Relaxed structures from a DFT study of gaseous ReO2(OH); name: hydroxodioxorhenium

They can include metastable forms and fragments. An ion may have rearranged or come apart. Learned potentials proposed many of the starting structures.

The neutral form of ReO2(OH) (1 H, 3 O and 1 Re atoms, singlet), relaxed in ωB97X-D3(BJ):
5
pbc="F F F"
Re -0.397 0.156 0.295
O -1.845 0.009 -0.545
O -0.554 0.75 1.857
O 1.264 -0.284 -0.377
H 1.532 -0.631 -1.231

The cation of ReO2(OH) (1 H, 3 O and 1 Re atoms, charge +1, doublet), relaxed in ωB97X-D3(BJ):
5
pbc="F F F"
Re -0.463 0.415 0.177
O -1.934 -0.251 -0.194
O -0.27 0.474 1.822
O 0.918 -0.071 -0.864
H 1.749 -0.566 -0.941

The anion of ReO2(OH) (1 H, 3 O and 1 Re atoms, charge -1, doublet), relaxed in ωB97X-D3(BJ):
5
pbc="F F F"
Re -0.427 0.3 0.189
O -1.871 0.245 -0.745
O -0.349 0.767 1.843
O 1.24 -0.184 -0.691
H 1.407 -1.128 -0.596
